Relaxed structures: amorphous Al55Si45 oxynitride with 15% N

A learned potential made each cell by melting and quenching, and DFT then relaxed it at 0 K.

A cell of the glass, with its volume free (Al21N9O52Si17), relaxed in r2SCAN+rVV10:
99
Lattice="10.6846 0 0 0 10.6846 0 0 0 10.6846" pbc="T T T"
Al 5.321 0.612 0.038
Si 6.791 9.094 0.165
O 7.964 2.919 0.278
Si 3.791 5.208 0.321
Al 8.749 4.502 0.406
O 2.813 3.816 0.472
O 5.31 4.796 0.608
O 10.288 5.35 0.615
O 5.297 2.176 0.764
N 3.325 6.685 0.945
O 1.228 1.314 1.096
Al 6.358 3.535 1.272
N 2.395 9.139 1.325
O 4.694 10.533 1.491
O 9.303 7.413 1.645
Al 2.014 2.847 1.703
O 7.74 4.806 1.891
N 6.818 8.862 1.922
Al 1.929 0.019 2.198
Al 0.284 5.65 2.187
Si 2.805 7.718 2.167
Al 4.933 1.493 2.408
O 1.057 4.025 2.645
Si 8.256 8.201 2.627
Si 5.36 9.506 2.608
N 3.1 1.801 2.813
O 6.198 2.717 2.892
O 1.5 6.849 2.937
N 4.22 8.294 3.116
O 9.08 9.391 3.318
Si 8.124 5.42 3.412
O 9.776 5.185 3.485
O 0.844 10.469 3.533
O 5.46 0.185 3.633
O 7.83 6.992 3.628
Si 3.259 2.619 4.312
O 4.319 3.832 4.305
Si 10.336 9.699 4.312
Al 6.033 3.516 4.446
Al 0.332 3.99 4.354
O 7.315 4.642 4.531
Al 1.298 7.083 4.743
Si 4.279 7.977 4.768
O 1.865 3.181 4.99
O 0.155 8.311 4.972
O 9.958 2.854 5.16
O 2.912 7.301 5.249
O 5.553 7.107 5.26
Al 5.32 0.409 5.439
O 0.763 5.481 5.404
N 9.617 0 5.514
O 3.637 1.592 5.529
O 4.408 9.444 5.476
O 6.888 10.321 5.711
O 6.277 2.322 5.758
Si 10.038 1.54 6.072
Si 8.23 10.437 6.498
Al 2.201 2.545 6.656
Si 5.646 6.693 6.832
N 0.792 1.394 6.955
O 8.452 1.488 7.011
Si 7.13 2.569 7.142
Si 0.692 5.402 7.058
O 4.917 0.341 7.234
O 4.573 5.539 7.194
Al 4.107 9.458 7.214
O 2.455 9.823 7.211
O 7.129 6.616 7.371
O 7.801 3.93 7.492
O 1.533 4.094 7.554
O 9.924 5.633 7.596
O 1.618 6.672 7.557
O 4.723 7.881 7.652
Si 1.251 10.682 7.789
O 8.309 9.636 7.854
Al 8.244 5.496 8.037
O 0.179 9.464 7.985
O 3.341 2.574 8.1
Al 3.429 6.552 8.14
Si 4.604 1.519 8.3
O 6.074 2.241 8.368
Al 1.099 8.055 8.603
O 2.755 7.991 9.186
Al 9.408 9.454 9.211
O 1.637 0.391 9.325
Al 2.267 3.679 9.261
O 3.252 5.248 9.392
O 4.142 0.63 9.53
O 10.448 7.877 9.692
O 0.799 2.829 9.817
O 8.314 5.65 9.826
N 9.791 0.48 10.085
Si 0.594 1.259 10.211
O 8.119 8.39 10.201
O 5.276 8.652 10.4
N 6.968 0.049 10.489
Al 8.247 1.233 10.515
Al 9.275 7.003 10.622
Al 3.548 8.378 10.682

A cell of the glass, with its volume free (Al22N10O54Si18), relaxed in r2SCAN+rVV10:
104
Lattice="10.6804 0 0 0 10.6804 0 0 0 10.6804" pbc="T T T"
O 9.277 4.625 0.029
Al 9.683 6.401 0.035
O 10.267 0.973 0.392
Al 6.578 7.144 0.449
Al 3.241 1.363 0.478
O 5.376 5.749 0.463
N 2.8 4.984 0.712
O 8.122 6.597 1.017
O 7.125 0.661 1.123
Al 7.001 2.444 1.31
O 0.622 3.521 1.291
Si 3.984 6.029 1.365
Si 0.081 8.923 1.437
O 4.131 10.447 1.359
Al 9.017 0.731 1.535
O 3.661 7.607 1.466
O 1.678 9.258 1.521
O 10.362 7.334 1.575
Al 5.898 10.152 1.604
Al 9.71 3.876 1.654
O 6.202 8.401 1.685
O 2.858 2.384 1.808
O 5.532 3.284 1.787
O 8.655 2.489 1.885
Si 2.078 3.802 1.854
Si 3.221 9.107 1.91
N 9.647 9.873 2.384
Al 8.925 6.725 2.611
O 4.547 5.507 2.807
O 9.575 5.092 2.937
Si 5.383 4.167 3.209
O 2.016 4.504 3.305
O 6.079 10.13 3.366
Al 6.525 8.374 3.528
O 3.452 9.166 3.527
O 6.885 4.434 3.737
N 8.04 7.519 3.893
O 0.96 9.254 3.869
Si 10.248 10.067 3.986
O 10.474 0.944 4.234
O 7.206 1.67 4.159
O 4.575 3.373 4.349
O 0.515 6.488 4.6
Si 6.381 0.383 4.711
Al 10.061 5.016 4.733
Si 2.358 9.466 4.699
Al 2.034 5.438 4.753
O 5.637 7.549 4.827
Al 7.578 3.256 4.884
O 9.361 3.338 4.908
O 2.452 0.284 5.302
Al 7.408 6.776 5.441
N 5.029 0.943 5.506
O 3.487 5.984 5.467
O 9.838 9.303 5.453
O 7.196 9.952 5.524
Al 10.174 1.963 5.57
Al 0.429 7.891 5.708
Si 4.975 2.659 5.776
O 8.752 5.608 5.766
O 2.118 8.383 5.835
O 1.006 4.477 5.868
Si 4.704 6.859 5.994
Si 3.564 0.831 6.382
N 6.447 3.274 6.387
O 5.976 5.819 6.443
O 9.023 1.049 6.572
Al 8.551 10.01 6.569
N 3.604 2.504 6.808
O 0.334 2.476 7.126
O 7.876 7.474 7.067
O 4.517 7.841 7.21
O 10.549 7.309 7.256
Si 0.832 4.058 7.471
Si 6.347 4.56 7.496
Al 9.113 6.048 7.495
O 3.455 10.641 7.699
O 10.222 4.794 8.039
Al 9.758 1.567 8.084
O 8.191 9.654 8.244
N 7.701 4.99 8.392
Al 3.595 3.234 8.458
O 10.598 0.181 8.559
N 2.065 4.254 8.647
O 5.099 4.297 8.605
Si 7.732 8.146 8.573
O 1.714 8.857 8.599
Al 4.605 7.762 8.933
Al 0.324 7.915 8.879
Si 2.829 9.929 9.009
O 8.871 2.495 9.162
O 9.146 7.35 9.27
O 3.406 6.546 9.42
Si 8.292 3.92 9.536
N 6.401 7.751 9.466
O 4.068 9.215 9.732
Si 2.201 5.557 9.798
O 0.752 6.443 9.948
Si 0.463 0.111 10.053
N 2.125 0.423 10.072
O 4.161 2.544 10.089
O 6.966 3.428 10.492
Al 5.257 3.995 10.478
O 10.614 9.193 10.477
